Relaxed point defects in LiMg4InS6 (C2/m)

Each is one defect in a periodic cell, named by the atoms that it adds and removes. Nearby atoms may have rearranged, and its site needn't be the most stable one. Unless it was free, the lattice is the bulk crystal's, which may come from another functional.

S in place of one Mg atom (In4Li4Mg15S25, charge +2), loosely relaxed in r2SCAN:
48
Lattice="-5.3355 -5.5642 6.0405 5.3355 -5.5642 -6.0405 7.4916 -5.5642 6.0596" pbc="T T T"
Mg 4.266 -7.366 -3.034
S 5.421 -9.266 -1.539
S 2.127 -7.515 -1.51
S 5.427 -5.649 -1.461
S 2.061 -3.666 -1.482
Mg 3.414 -9.291 -0.129
Mg 9.599 -9.419 -0.023
Mg 6.487 -7.407 0.035
Li 3.231 -5.553 -0.048
Li 6.536 -10.954 0.16
S 10.598 -11.216 1.489
S 4.169 -11.129 1.495
S 7.523 -9.217 1.548
S 4.275 -7.491 1.487
S 0.999 -5.594 1.525
S 4.302 -3.701 1.498
S 1.062 -1.889 1.536
S 0.838 -9.183 1.635
S -0.886 -8.925 2.89
Mg 5.36 -13.035 3.019
In 8.585 -11.118 3.043
Mg 5.334 -9.276 3.006
Mg 2.236 -7.368 2.955
In 5.352 -5.571 3.017
In -1.074 -5.379 2.996
Mg 2.192 -3.703 2.99
In 2.158 -11.241 3.109
Mg 8.464 -7.454 3.155
S -0.105 -7.623 4.359
S 6.428 -11.152 4.501
S 3.136 -9.221 4.474
S 6.333 -7.463 4.526
S -3.138 -5.558 4.522
S 3.178 -5.588 4.48
S 6.399 -14.837 4.558
S 3.286 -13.046 4.587
Mg 7.532 -12.922 5.93
Li 4.188 -10.923 5.883
Mg 7.452 -9.293 6.038
Mg 4.204 -7.405 6.025
Li 7.388 -5.638 6.038
Mg 1.105 -9.404 6.096
Mg -2.251 -7.443 6.077
S 5.338 -9.256 7.536
S 2.096 -7.452 7.52
S 2.197 -11.179 7.613
S 5.485 -13.192 7.708
Mg 3.178 -9.262 9.068

S in place of one Mg atom (In4Li4Mg15S25, charge -2), loosely relaxed in r2SCAN:
48
Lattice="-5.3355 -5.5642 6.0405 5.3355 -5.5642 -6.0405 7.4916 -5.5642 6.0596" pbc="T T T"
Mg 4.379 -7.399 -3.033
S 2.434 -7.341 -1.58
S 5.355 -9.211 -1.476
S 5.347 -5.49 -1.468
S 2.082 -3.638 -1.505
Li 6.37 -11.07 -0.016
Mg 3.167 -9.225 -0.027
Mg 6.377 -7.364 0.013
Li 3.161 -5.509 -0.032
Mg 0.026 -3.801 0.007
Li 0.021 -0.132 0.119
Mg 9.44 -9.259 0.197
S 4.212 -3.617 1.446
S 4.27 -11.055 1.489
S 10.646 -11.065 1.541
S 4.296 -7.457 1.548
S 1.088 -1.857 1.501
S 7.432 -9.198 1.571
S 1.115 -5.5 1.593
S 1.232 -9.251 1.7
Mg 5.303 -12.776 2.877
In -0.985 -5.621 2.945
Mg -1.041 -9.204 2.969
Mg 8.565 -7.383 3.048
In 5.257 -5.621 2.973
Mg 2.112 -3.685 3.036
In 2.153 -11.059 3.1
Mg 5.359 -9.227 3.104
Mg 2.127 -7.405 3.089
In 8.563 -11.183 3.175
S 5.62 -14.688 4.337
S 3.083 -12.922 4.536
S 6.392 -11.053 4.472
S -3.006 -5.575 4.482
S 0.007 -7.481 4.57
S 6.425 -7.347 4.572
S 3.102 -5.597 4.571
S 3.272 -9.189 4.653
S 7.452 -14.697 5.087
Mg -2.118 -7.387 6.03
Li 4.375 -11.173 6.08
Mg 1.086 -9.265 6.081
Mg 4.299 -7.35 6.075
S 5.435 -9.205 7.534
S 5.274 -13.014 7.625
S 2.116 -11.052 7.645
S 2.186 -7.464 7.639
Mg 3.433 -9.202 9.071

S in place of one Mg atom (In4Li4Mg15S25, charge -4), loosely relaxed in r2SCAN:
48
Lattice="-5.3355 -5.5642 6.0405 5.3355 -5.5642 -6.0405 7.4916 -5.5642 6.0596" pbc="T T T"
Mg 4.25 -7.412 -2.99
S 5.365 -5.615 -1.463
S 1.991 -3.642 -1.463
S 5.405 -9.146 -1.444
S 2.056 -7.506 -1.439
Mg 3.34 -9.416 -0.201
Li 3.192 -5.507 -0.08
Li 12.62 -11.11 0.041
Mg 6.405 -7.395 0.016
Mg 9.582 -9.356 0.073
Mg -0.023 -3.717 0.054
S 1.229 -5.608 1.427
S 10.485 -11.262 1.515
S 7.411 -9.269 1.549
S -0.172 -9.113 1.526
S 4.2 -3.678 1.504
S 1.032 -1.863 1.512
S 4.337 -11.171 1.557
S 4.363 -7.422 1.564
S 1.82 -9.221 1.737
Mg 5.307 -13.03 2.975
Mg 5.313 -9.249 3.033
Mg 8.553 -7.443 3.043
In -1.12 -5.835 3.004
In 5.309 -5.559 3.014
Mg 2.042 -3.734 2.973
In 2.141 -11.253 3.15
In 8.558 -11.111 3.085
Mg 2.089 -7.309 3.236
S 6.286 -14.808 4.452
S 3.172 -13.098 4.467
S 6.398 -11.116 4.508
S 6.36 -7.454 4.538
S 3.276 -9.263 4.644
S 3.196 -5.534 4.559
S -3.47 -5.561 4.715
S 0.171 -7.492 4.81
Mg -2.094 -7.417 5.949
Mg 7.289 -12.819 6.079
Li 4.266 -10.951 6.132
Mg 1.039 -9.345 6.065
Mg 4.231 -7.461 6.111
Li 1.037 -5.623 6.11
S 4.93 -12.916 7.261
S 5.345 -9.145 7.549
S 2.103 -11.101 7.594
S 2.137 -7.512 7.672
Mg 3.248 -9.301 9.121

S in place of one Mg atom (In4Li4Mg15S25, charge +1, atomic moments summing to 0.7 μB), loosely relaxed in r2SCAN:
48
Lattice="-5.3355 -5.5642 6.0405 5.3355 -5.5642 -6.0405 7.4916 -5.5642 6.0596" pbc="T T T"
Mg 4.266 -7.375 -3.03
S 2.132 -7.471 -1.561
S 5.356 -9.253 -1.505
S 5.418 -5.62 -1.487
S 1.962 -3.689 -1.409
Mg 0.093 -7.444 -0.073
Li 3.233 -5.541 -0.051
Li 12.79 -11.12 0.042
Mg 9.592 -9.386 -0.035
Mg 3.29 -9.303 -0.038
Mg 6.475 -7.393 0.018
Li 6.513 -10.949 0.157
S 1.231 -9.25 1.389
S 4.267 -11.177 1.505
S 10.606 -11.183 1.485
S 4.346 -7.453 1.491
S 1.002 -5.602 1.54
S 4.302 -3.705 1.507
S 1.066 -1.903 1.542
S 7.531 -9.223 1.56
Mg 2.225 -7.449 2.893
Mg 5.344 -13.015 3.022
In 2.111 -11.129 2.999
In 8.578 -11.136 3.041
Mg 5.344 -9.275 3.019
S -1.067 -8.931 3.008
In 5.344 -5.585 3.017
In -1.066 -5.398 3.011
Mg 2.164 -3.696 3.016
Mg 8.464 -7.449 3.148
S -0.132 -7.625 4.368
S 6.387 -14.839 4.53
S 6.423 -11.173 4.537
S 3.161 -9.221 4.485
S 6.34 -7.452 4.549
S -3.137 -5.6 4.48
S 3.158 -5.596 4.477
S 3.238 -13.028 4.566
Li 4.183 -10.948 5.882
Mg 4.213 -7.394 6.027
Mg 1.099 -9.388 6.075
Mg 7.4 -9.304 6.082
Mg -2.232 -7.445 6.09
S 2.109 -7.463 7.512
S 2.201 -11.158 7.604
S 5.333 -9.255 7.55
S 5.488 -13.188 7.708
Mg 3.188 -9.255 9.063

S in place of one Mg atom (In4Li4Mg15S25, charge -1, atomic moments summing to 0.7 μB), loosely relaxed in r2SCAN:
48
Lattice="-5.3355 -5.5642 6.0405 5.3355 -5.5642 -6.0405 7.4916 -5.5642 6.0596" pbc="T T T"
Mg 4.363 -7.41 -3.067
S 2.407 -7.335 -1.561
S 5.335 -9.237 -1.502
S 5.346 -5.517 -1.493
S 2.09 -3.657 -1.489
Li 6.377 -11.088 -0.001
Mg 3.21 -9.249 -0.014
Mg 6.366 -7.383 -0.005
Li 3.155 -5.513 0.015
Mg 0.024 -3.808 0.001
Mg 9.421 -9.231 0.214
S 4.239 -11.095 1.501
S 10.631 -11.08 1.547
S 4.29 -7.449 1.55
S 4.267 -3.635 1.503
S 1.098 -1.869 1.508
S 1.152 -9.316 1.626
S 7.419 -9.207 1.572
S 1.109 -5.508 1.596
Mg 5.271 -12.825 2.945
In -1.003 -5.627 2.945
Mg -1.085 -9.218 2.999
Mg 2.101 -7.399 3.033
In 5.294 -5.635 2.975
Mg 2.119 -3.696 3.033
In 8.541 -11.158 3.141
In 2.132 -11.091 3.073
Mg 5.336 -9.232 3.09
Mg 8.558 -7.402 3.068
S 5.765 -14.764 4.485
S 3.098 -12.93 4.532
S 6.375 -11.042 4.454
S -3.071 -5.547 4.503
S 3.216 -9.179 4.578
S -0.002 -7.464 4.562
S 6.424 -7.356 4.578
S 3.179 -5.563 4.557
S 7.573 -14.196 5.107
Mg -2.124 -7.405 6.037
Li 4.385 -11.204 6.065
Mg 1.086 -9.263 6.069
Mg 4.288 -7.367 6.07
Li -5.217 -5.64 6.12
S 5.427 -9.223 7.525
S 2.113 -11.069 7.634
S 5.258 -13.011 7.651
S 2.18 -7.475 7.654
Mg 3.445 -9.256 9.021

S in place of one Mg atom (In4Li4Mg15S25, charge -3, atomic moments summing to 0.6 μB), relaxed in r2SCAN:
48
Lattice="-5.3355 -5.5642 6.0405 5.3355 -5.5642 -6.0405 7.4916 -5.5642 6.0596" pbc="T T T"
Mg 4.251 -7.382 -2.992
S 5.374 -9.19 -1.496
S 5.379 -5.624 -1.46
S 1.988 -3.659 -1.452
S 2.047 -7.505 -1.438
Mg 3.355 -9.373 -0.162
Li 3.164 -5.523 -0.068
Mg 6.4 -7.406 0.013
Mg -0.026 -3.714 0.04
Mg 9.612 -9.323 0.109
S 10.474 -11.273 1.519
S 7.423 -9.255 1.537
S -0.168 -9.173 1.505
S 1.119 -5.622 1.496
S 4.192 -3.688 1.488
S 1.046 -1.855 1.513
S 4.342 -11.175 1.567
S 4.35 -7.431 1.553
S 1.817 -9.225 1.749
Mg 5.309 -13.034 2.975
Mg 5.315 -9.254 3.036
In -1.12 -5.8 2.993
In 5.309 -5.56 3.009
Mg 2.067 -3.725 2.987
In 8.545 -11.11 3.082
Mg 8.52 -7.455 3.056
In 2.162 -11.256 3.161
Mg 2.132 -7.315 3.24
S 6.291 -14.811 4.46
S 3.188 -13.102 4.506
S 6.393 -11.122 4.51
S 6.36 -7.452 4.549
S -3.342 -5.565 4.632
S 3.211 -5.521 4.554
S 3.262 -9.248 4.659
S 0.09 -7.419 4.708
Mg 7.312 -12.869 6.042
Mg 1.002 -9.312 6.029
Mg -2.123 -7.427 5.985
Li 7.327 -5.572 6.046
Li 4.251 -10.957 6.128
Mg 4.232 -7.472 6.121
Li 1.041 -5.615 6.097
S 4.992 -12.841 7.366
S 2.09 -11.095 7.597
S 5.373 -9.191 7.601
S 2.114 -7.519 7.633
Mg 3.221 -9.288 9.105

S in place of one In atom (In3Li4Mg16S25, charge +1), relaxed in r2SCAN:
48
Lattice="-5.3355 -5.5642 6.0405 5.3355 -5.5642 -6.0405 7.4916 -5.5642 6.0596" pbc="T T T"
Mg 4.267 -7.447 -3.026
S 5.265 -9.387 -1.607
S 2.115 -7.448 -1.505
S 5.385 -5.566 -1.54
S 2.114 -3.69 -1.507
Li 3.252 -5.565 -0.052
Mg 3.21 -9.291 0.001
Mg 9.584 -9.332 -0.043
Li 12.759 -11.133 0.075
Mg 6.448 -7.367 0.05
S 4.259 -11.134 1.547
S 1.087 -9.255 1.495
S 7.533 -9.224 1.505
S 4.309 -7.461 1.489
S 4.308 -3.67 1.481
S 1.089 -1.879 1.497
S 10.644 -11.129 1.552
S 0.938 -5.568 1.607
Mg 5.347 -13.007 3.026
In 2.15 -11.131 3.01
In 8.544 -11.132 3.045
Mg -1.067 -9.252 3.014
Mg 5.348 -9.259 3.025
Mg 2.129 -7.442 2.998
S -1.071 -5.574 3.023
In 5.349 -5.563 3.029
Mg 2.131 -3.694 2.999
Mg 8.568 -7.444 3.05
S -0.075 -7.307 4.435
S -3.053 -5.565 4.422
S 3.162 -13.04 4.545
S 6.433 -11.132 4.502
S 3.163 -9.223 4.547
S 3.236 -5.569 4.469
S 6.396 -14.798 4.565
S 6.392 -7.464 4.563
Mg -2.13 -7.407 6.04
Mg 4.25 -7.37 6.004
Li 1.064 -5.562 6.038
Mg 7.49 -12.964 6.058
Li 4.297 -11.131 6.065
Mg 1.117 -9.338 6.095
Mg 7.488 -9.298 6.057
S 2.194 -7.472 7.545
S 2.126 -11.135 7.622
S 5.426 -9.373 7.647
S 5.425 -12.885 7.651
Mg 3.234 -9.255 9.085

Li in place of one S atom (In4Li5Mg16S23, charge +1), loosely relaxed in r2SCAN:
48
Lattice="-5.3355 -5.5642 6.0405 5.3355 -5.5642 -6.0405 7.4916 -5.5642 6.0596" pbc="T T T"
Mg 4.166 -7.533 -3.073
S 2.035 -7.447 -1.564
S 5.302 -5.511 -1.571
S 5.287 -9.207 -1.517
S 2.144 -3.652 -1.534
Mg 3.151 -9.299 -0.108
Mg 6.422 -7.42 -0.088
Li 3.112 -5.515 -0.058
Mg 9.626 -9.251 -0.002
Li 6.22 -10.536 0.222
S 4.359 -7.451 1.427
S 4.267 -3.648 1.436
S 10.578 -11.178 1.493
S 4.191 -11.11 1.502
S 1.024 -9.227 1.469
S 1.009 -5.548 1.494
S 0.99 -1.874 1.523
S 7.535 -9.185 1.555
Mg 2.264 -7.378 2.6
Mg -1.182 -9.416 2.854
Mg 5.299 -13 2.988
In 2.067 -11.099 3.002
In 8.497 -11.133 3.005
Mg 5.337 -9.221 3.012
In 5.323 -5.579 3.041
Mg 2.05 -3.676 2.994
Mg 8.606 -7.415 3.057
In -0.646 -6.237 3.592
S 6.358 -14.825 4.474
S 3.17 -12.963 4.487
S 6.374 -11.099 4.464
S 2.935 -9.038 4.466
S 6.365 -7.462 4.517
S -3.157 -5.598 4.498
S 3.138 -5.517 4.451
Li 1.659 -7.145 5.209
Mg 7.415 -12.925 6.028
Mg 7.383 -9.321 6.098
Mg 4.36 -7.506 6.081
Mg -2.354 -7.407 6.124
Li 4.369 -11.186 6.208
Mg 1.049 -9.598 6.193
S 5.29 -9.247 7.502
S 2.052 -7.462 7.479
S 5.39 -13.056 7.569
S 2.132 -11.207 7.596
Mg 3.267 -9.306 9.014
Li 2.159 -11.13 12.006

Li in place of one S atom (In4Li5Mg16S23, charge +3), loosely relaxed in r2SCAN:
48
Lattice="-5.3355 -5.5642 6.0405 5.3355 -5.5642 -6.0405 7.4916 -5.5642 6.0596" pbc="T T T"
Mg 4.186 -7.452 -3.008
S 5.323 -5.526 -1.553
S 5.29 -9.321 -1.529
S 2.055 -7.475 -1.546
S 2.177 -3.68 -1.501
Mg 3.166 -9.324 -0.055
Mg 6.468 -7.423 -0.051
Li 3.207 -5.532 -0.077
Mg 9.597 -9.286 -0.021
Li 6.216 -10.546 0.318
S 4.406 -7.477 1.413
S 4.288 -3.664 1.439
S 10.576 -11.192 1.492
S 4.2 -11.14 1.524
S 1.031 -9.254 1.496
S 7.558 -9.194 1.562
S 0.987 -5.602 1.563
S 0.961 -1.912 1.558
Mg 2.339 -7.431 2.579
Mg -1.182 -9.484 2.846
In -1.2 -5.425 2.84
Mg 5.301 -13.007 3.01
In 2.081 -11.121 3.01
In 8.501 -11.144 3.031
Mg 5.372 -9.25 3.028
In 5.355 -5.587 3.027
Mg 2.106 -3.686 3.009
Mg 8.579 -7.47 3.095
S 6.356 -14.831 4.499
S 3.165 -12.985 4.51
S 6.394 -11.119 4.508
S 2.911 -9.029 4.482
S 6.368 -7.465 4.528
S -3.084 -5.659 4.514
S 3.175 -5.545 4.45
Li 1.715 -7.12 5.248
Mg 7.438 -12.995 6.011
Mg 7.46 -9.292 6.013
Mg 4.338 -7.425 6.018
Li 7.413 -5.573 6.038
Li 4.304 -11.259 6.088
Mg 1.102 -9.627 6.238
Mg -2.395 -7.445 6.208
S 5.284 -9.227 7.511
S 2.055 -7.446 7.486
S 5.426 -13.059 7.635
S 2.192 -11.217 7.638
Mg 3.161 -9.258 9.055

Li in place of one S atom (In4Li5Mg16S23, charge +2, atomic moments summing to 0.4 μB), relaxed in r2SCAN:
48
Lattice="-5.3355 -5.5642 6.0405 5.3355 -5.5642 -6.0405 7.4916 -5.5642 6.0596" pbc="T T T"
Mg 4.19 -7.482 -3.027
S 2.044 -7.463 -1.557
S 5.312 -5.511 -1.566
S 5.301 -9.214 -1.502
S 2.17 -3.657 -1.529
Mg 3.156 -9.299 -0.067
Mg 6.451 -7.411 -0.056
Li 3.179 -5.521 -0.076
Mg 9.593 -9.287 -0.023
Li 6.221 -10.536 0.263
S 4.382 -7.464 1.434
S 4.286 -3.649 1.438
S 10.589 -11.205 1.491
S 4.205 -11.13 1.5
S 1.026 -9.224 1.498
S 1.048 -5.562 1.462
S 0.986 -1.883 1.544
S 7.546 -9.195 1.565
Mg 2.293 -7.384 2.603
Mg -1.177 -9.426 2.849
Mg 5.307 -13.005 3
In 2.081 -11.105 3.003
In 8.509 -11.141 3.016
Mg 5.343 -9.243 3.023
In 5.327 -5.591 3.04
Mg 2.088 -3.675 2.993
Mg 8.58 -7.445 3.081
In -0.994 -5.7 3.094
S 3.134 -5.537 4.448
S 6.343 -14.839 4.486
S 3.165 -12.97 4.492
S 6.394 -11.111 4.48
S 2.937 -9.043 4.488
S 6.347 -7.483 4.544
S -3.184 -5.605 4.532
Li 1.63 -7.129 5.216
Mg 7.427 -12.971 6.007
Li 7.443 -5.572 6.011
Li 4.339 -11.237 6.145
Mg 7.448 -9.304 6.051
Mg 4.349 -7.528 6.097
Mg -2.36 -7.412 6.146
Mg 1.079 -9.619 6.217
S 2.081 -7.475 7.478
S 5.387 -13.073 7.567
S 2.159 -11.217 7.627
S 5.354 -9.346 7.592
Mg 3.207 -9.298 9.06

Mg in place of one S atom (In4Li4Mg17S23, charge +2), loosely relaxed in r2SCAN:
48
Lattice="-5.3355 -5.5642 6.0405 5.3355 -5.5642 -6.0405 7.4916 -5.5642 6.0596" pbc="T T T"
Mg 4.285 -7.629 -3.238
S 2.36 -3.812 -1.559
S 5.321 -9.242 -1.524
S 2.293 -7.466 -1.544
Mg 3.625 -5.781 -0.292
Mg 9.704 -9.326 -0.042
Mg 0.057 -7.469 -0.039
Li 6.388 -11.175 0.09
Mg 3.254 -9.416 0.063
Mg 6.631 -7.625 0.092
Li 2.247 -3.831 0.705
S 4.427 -3.81 1.286
S 4.403 -7.443 1.367
S 4.355 -11.158 1.519
S 10.788 -11.192 1.527
S 1.13 -9.285 1.458
S 7.64 -9.324 1.538
S 1.122 -5.617 1.494
S 1.14 -2.023 1.452
Mg -1.023 -9.16 2.798
Mg 5.363 -12.957 2.982
In 8.653 -11.188 3.012
Mg 5.39 -9.383 2.974
Mg 2.211 -7.505 2.969
Mg 8.626 -7.454 2.976
In -1.014 -5.604 2.966
In 5.441 -5.594 3
Mg 2.101 -3.737 3.282
In 1.486 -11.171 3.49
S 6.458 -14.804 4.449
S 0.072 -7.507 4.443
S 6.462 -7.529 4.444
S -3.127 -5.606 4.439
S 3.335 -5.608 4.445
S 3.243 -13.061 4.505
S 6.552 -11.186 4.489
S 3.246 -9.277 4.467
Li 4.306 -11.189 5.933
Mg 7.271 -9.312 5.975
Mg 4.313 -7.446 5.975
Mg -1.923 -7.188 5.989
Li -5.248 -5.609 6.012
Mg 1.307 -9.143 6.065
S 5.397 -12.991 7.487
S 2.143 -11.172 7.488
S 5.334 -9.35 7.496
S 2.267 -7.459 7.571
Mg 3.251 -9.325 9.021

Mg in place of one S atom (In4Li4Mg17S23, charge +4), loosely relaxed in r2SCAN:
48
Lattice="-5.3355 -5.5642 6.0405 5.3355 -5.5642 -6.0405 7.4916 -5.5642 6.0596" pbc="T T T"
Mg 4.217 -7.481 -3.054
S 2.105 -7.542 -1.573
S 5.352 -5.557 -1.584
S 5.366 -9.463 -1.505
S 2.175 -3.74 -1.543
Mg 2.926 -9.402 -0.13
Mg 9.665 -9.318 -0.079
Mg 6.563 -7.251 -0.14
Li 3.221 -5.613 -0.072
Li 5.34 -9.341 0.75
S 4.292 -11.231 1.407
S 7.503 -9.333 1.445
S 4.378 -7.486 1.424
S 4.327 -3.725 1.405
S 10.563 -11.241 1.456
S 1.041 -9.292 1.527
S 1 -5.681 1.56
S 1.009 -1.962 1.555
Mg -1.185 -9.531 2.817
Mg 2.332 -7.488 2.754
In -1.19 -5.509 2.795
Mg 5.352 -13.089 2.983
In 2.127 -11.186 2.968
Mg 8.579 -7.541 3.024
In 5.438 -5.627 2.969
Mg 2.164 -3.766 2.958
In 8.557 -11.204 3.05
Mg 5.293 -9.312 3.311
S 3.22 -13.061 4.444
S 3.215 -5.665 4.415
S 6.415 -14.9 4.469
S 6.453 -11.201 4.485
S 3.053 -9.228 4.455
S 6.429 -7.492 4.509
S -3.09 -5.739 4.451
Mg 7.471 -13.047 6.009
Li 4.314 -11.281 6.021
Mg 7.506 -9.351 6.021
Mg 4.298 -7.497 5.969
Li 7.426 -5.654 6.02
Mg 1.388 -5.645 6.024
Mg 1.16 -9.534 6.146
Mg -2.366 -7.524 6.155
S 2.099 -7.503 7.42
S 5.345 -9.267 7.504
S 5.418 -13.123 7.583
S 2.235 -11.228 7.571
Mg 3.22 -9.323 9.025

Mg in place of one S atom (In4Li4Mg17S23, charge +3, atomic moments summing to 0.5 μB), loosely relaxed in r2SCAN:
48
Lattice="-5.3355 -5.5642 6.0405 5.3355 -5.5642 -6.0405 7.4916 -5.5642 6.0596" pbc="T T T"
Mg 4.273 -7.636 -3.228
S 2.26 -7.482 -1.557
S 5.319 -9.242 -1.518
S 2.332 -3.812 -1.533
Mg 3.224 -9.376 0.003
Mg 9.724 -9.35 -0.016
Mg 3.282 -5.842 -0.049
Mg 6.624 -7.619 0.087
Li 2.22 -3.738 0.73
S 4.4 -3.797 1.305
S 4.398 -7.474 1.39
S 1.128 -9.253 1.461
S 7.619 -9.33 1.534
S 1.151 -5.599 1.466
S 1.107 -1.986 1.477
S 4.268 -11.169 1.556
S 10.789 -11.183 1.575
Mg -1.022 -9.158 2.819
Mg 5.399 -13.026 2.998
In 8.633 -11.185 3.003
Mg 5.423 -9.345 3
Mg 2.218 -7.494 2.997
Mg 8.609 -7.454 2.977
In -1.035 -5.603 2.964
In 5.432 -5.59 2.995
In 2.088 -11.168 3.07
Mg 2.112 -3.746 3.296
S 0.082 -7.502 4.445
S -3.138 -5.605 4.446
S 6.462 -14.838 4.469
S 3.256 -13.077 4.526
S 6.532 -11.194 4.475
S 3.267 -9.259 4.491
S 6.465 -7.501 4.459
S 3.331 -5.613 4.464
Mg 7.264 -9.322 5.943
Mg -1.918 -7.22 5.914
Mg 7.508 -13.036 5.996
Li 4.31 -11.192 5.97
Mg 4.342 -7.421 6.009
Li -5.276 -5.606 5.992
Mg 1.296 -9.161 6.063
Li 1.13 -5.618 6.093
S 5.397 -12.992 7.5
S 2.122 -11.173 7.47
S 5.34 -9.359 7.5
S 2.246 -7.456 7.56
Mg 3.228 -9.337 9.006

In in place of one S atom (In5Li4Mg16S23, charge +1), loosely relaxed in r2SCAN:
48
Lattice="-5.3355 -5.5642 6.0405 5.3355 -5.5642 -6.0405 7.4916 -5.5642 6.0596" pbc="T T T"
Mg 4.222 -7.449 -2.97
S 5.362 -9.095 -1.458
S 2.085 -7.462 -1.532
S 5.363 -5.516 -1.545
S 2.223 -3.6 -1.533
Mg 3.226 -9.297 -0.066
Mg 6.485 -7.36 -0.05
Mg 9.626 -9.248 0.007
Mg 0.001 -7.371 0.012
Li 3.233 -5.502 -0.036
Li 6.514 -10.639 0.188
S 4.28 -11.2 1.392
S 1.173 -5.52 1.393
S 10.621 -11.207 1.486
S 4.438 -7.465 1.455
S 4.296 -3.694 1.525
S 1.087 -9.158 1.603
S 7.585 -9.167 1.59
S 0.973 -1.869 1.588
Mg 2.423 -7.367 2.718
Mg -1.157 -9.46 2.831
Mg 5.349 -13.015 2.994
In 2.137 -11.11 3.02
In 8.555 -11.146 3.022
Mg 5.404 -9.246 3.038
In 5.354 -5.559 3.042
In -1.015 -5.537 3.039
Mg 2.096 -3.709 3.027
Mg 8.632 -7.38 3.073
S 6.355 -14.819 4.523
S 3.216 -12.994 4.489
S 6.459 -11.115 4.487
S 3.226 -9.246 4.453
S 3.08 -5.648 4.502
S 6.371 -7.447 4.552
S -3.302 -5.544 4.608
In 0.209 -7.35 4.773
Mg 4.259 -7.48 6.037
Li 7.439 -5.563 5.993
Li 4.334 -11.165 6.059
Mg 7.466 -9.304 6.057
Mg 1.165 -9.503 6.16
Mg -2.474 -7.397 6.188
S 5.407 -13.083 7.538
S 2.144 -7.432 7.529
S 2.188 -11.162 7.609
S 5.377 -9.3 7.604
Mg 3.217 -9.278 9.094

In in place of one S atom (In5Li4Mg16S23, charge +3), loosely relaxed in r2SCAN:
48
Lattice="-5.3355 -5.5642 6.0405 5.3355 -5.5642 -6.0405 7.4916 -5.5642 6.0596" pbc="T T T"
Mg 4.215 -7.439 -3.027
S 2.063 -7.47 -1.562
S 5.358 -5.544 -1.556
S 5.309 -9.282 -1.531
S 2.204 -3.659 -1.495
Mg 3.18 -9.305 -0.057
Mg 6.502 -7.386 -0.061
Li 3.229 -5.518 -0.074
Mg 9.623 -9.272 -0.001
Li 6.194 -10.324 0.412
S 4.442 -7.496 1.418
S 4.252 -11.163 1.497
S 10.599 -11.176 1.495
S 1.068 -9.24 1.506
S 1.035 -5.589 1.537
S 4.334 -3.705 1.46
S 1.013 -1.895 1.548
S 7.619 -9.144 1.606
Mg 2.387 -7.44 2.611
In -1.154 -5.458 2.85
Mg -1.138 -9.442 2.876
Mg 5.335 -13.016 3.016
In 2.112 -11.124 3.002
In 8.547 -11.122 3.035
In 5.386 -5.601 3.021
Mg 2.127 -3.688 2.999
Mg 5.377 -9.236 3.087
Mg 8.618 -7.437 3.125
S 6.366 -14.846 4.5
S 3.2 -13.006 4.499
S 6.437 -11.114 4.495
S 3.029 -9.124 4.484
S -3.083 -5.621 4.518
S 3.113 -5.601 4.469
S 6.375 -7.445 4.551
In 0.817 -7.011 5.061
Mg 7.471 -12.985 6.019
Mg 7.483 -9.285 6.032
Mg 4.277 -7.414 6.016
Li 7.438 -5.577 6.035
Li 4.326 -11.213 6.063
Mg 1.159 -9.662 6.217
Mg -2.333 -7.449 6.172
S 2.066 -7.441 7.443
S 5.321 -9.22 7.521
S 5.46 -13.05 7.621
S 2.236 -11.216 7.642
Mg 3.208 -9.292 9.075

In in place of one S atom (In5Li4Mg16S23, charge +5), relaxed in r2SCAN:
48
Lattice="-5.3355 -5.5642 6.0405 5.3355 -5.5642 -6.0405 7.4916 -5.5642 6.0596" pbc="T T T"
Mg 4.194 -7.416 -3.11
S 2.115 -7.545 -1.585
S 5.335 -5.565 -1.589
S 5.389 -9.482 -1.488
S 2.19 -3.722 -1.54
Mg 2.914 -9.392 -0.116
Mg 9.691 -9.295 -0.095
Mg 6.58 -7.226 -0.14
Li 3.243 -5.6 -0.064
Li 5.319 -9.278 0.773
S 4.302 -11.21 1.404
S 10.535 -11.217 1.45
S 7.499 -9.282 1.443
S 4.379 -7.438 1.434
S 4.345 -3.72 1.42
S 1.044 -9.305 1.527
S 1.017 -5.671 1.564
S 1.013 -1.945 1.555
Mg 2.33 -7.498 2.742
Mg -1.177 -9.516 2.814
In -1.184 -5.529 2.766
In 5.504 -5.624 2.931
Mg 2.191 -3.744 2.925
Mg 5.346 -13.084 3.002
In 2.104 -11.179 2.994
In 8.592 -11.173 3.101
Mg 8.612 -7.498 3.058
Mg 5.294 -9.302 3.331
S 3.229 -13.055 4.438
S 3.232 -5.661 4.389
S 6.432 -14.894 4.454
S 6.473 -11.202 4.48
S 3.056 -9.218 4.456
S 6.441 -7.479 4.508
S -3.045 -5.741 4.471
Mg 7.485 -13.041 6.019
Li 4.336 -11.277 6.015
Mg 7.519 -9.343 6.026
Mg 4.33 -7.492 5.952
In 1.344 -5.647 6.02
Li 7.424 -5.648 6.029
Mg 1.152 -9.548 6.122
Mg -2.347 -7.526 6.168
S 2.106 -7.535 7.413
S 5.346 -9.239 7.497
S 5.409 -13.133 7.565
S 2.281 -11.212 7.554
Mg 3.28 -9.398 9.088
